Relaxed point defects in MoTi4N5 (I4/m)

Each is one defect in a periodic cell, named by the atoms that it adds and removes. Nearby atoms may have rearranged, and its site needn't be the most stable one. Unless it was free, the lattice is the bulk crystal's, which may come from another functional.

One N vacancy (Mo8N39Ti32), relaxed in r2SCAN:
79
Lattice="-6.7123 6.7123 0 -6.7123 -6.7123 0 6.7123 0 8.5101" pbc="T T T"
Ti -5.399 -4.104 0.007
N -3.356 -3.356 0.001
Ti -8.038 -2.636 0.008
N -6.011 -2.076 0.013
Ti -10.817 -1.314 0.007
Ti -4.076 -1.326 0.008
N -8.789 -0.701 0.013
N -4.636 0.701 0.013
Ti -9.348 1.326 0.008
Ti -2.608 1.314 0.007
N -7.414 2.076 0.013
Ti -5.386 2.636 0.008
N -3.356 3.356 0.001
Ti -8.026 4.104 0.007
Mo 0 0 0.241
Ti -4.699 -5.993 2.128
N -5.421 -4.037 2.128
Mo -3.356 -3.356 2.128
N -7.991 -2.654 2.128
N -1.291 -2.675 2.128
Ti -5.984 -2.031 2.128
N -4.058 -1.279 2.128
Ti -8.744 -0.728 2.128
Ti -2.013 -0.72 2.128
N -6.712 0 2.128
Ti -4.681 0.728 2.128
N -9.366 1.279 2.128
N -2.675 1.291 2.128
Ti -7.44 2.031 2.128
Ti -0.72 2.013 2.128
N -5.434 2.654 2.128
Mo -3.356 3.356 2.128
Ti -5.993 4.699 2.128
N -4.037 5.421 2.128
Mo 0 0 4.014
Ti -2.636 -5.386 4.247
Ti -5.399 -4.104 4.248
Ti -1.314 -2.608 4.248
N -6.011 -2.076 4.242
Ti -4.076 -1.326 4.247
N -8.789 -0.701 4.242
N -4.636 0.701 4.242
Ti -2.608 1.314 4.248
N -7.414 2.076 4.242
Ti -5.386 2.636 4.247
Ti -1.326 4.076 4.247
Ti -4.104 5.399 4.248
N -3.356 -3.356 4.254
N 0.693 -2.06 4.259
N -2.06 -0.693 4.259
Mo -6.712 0 4.325
N 2.06 0.693 4.259
N -0.693 2.06 4.259
N -3.356 3.356 4.254
N 0 0 6.243
Ti -0.714 -4.708 6.342
Ti -5.998 -2.004 6.342
Ti -4.708 0.714 6.342
Ti -2.004 5.998 6.342
N -2.661 -5.43 6.38
Mo -3.356 -3.356 6.383
N -1.282 -2.661 6.386
Ti 0.714 -2.004 6.424
N -4.052 -1.282 6.38
N 2.661 -1.282 6.386
Ti -2.004 -0.714 6.424
Ti 2.004 0.714 6.424
N -2.661 1.282 6.386
Ti -0.714 2.004 6.424
N -5.43 2.661 6.38
N 1.282 2.661 6.386
Mo -3.356 3.356 6.383
N -1.282 4.052 6.38
N -6.712 0 6.522
Mo 0 0 8.44
N -0.693 -4.652 8.507
N 4.652 -0.693 8.507
N -4.652 0.693 8.507
N 0.693 4.652 8.507
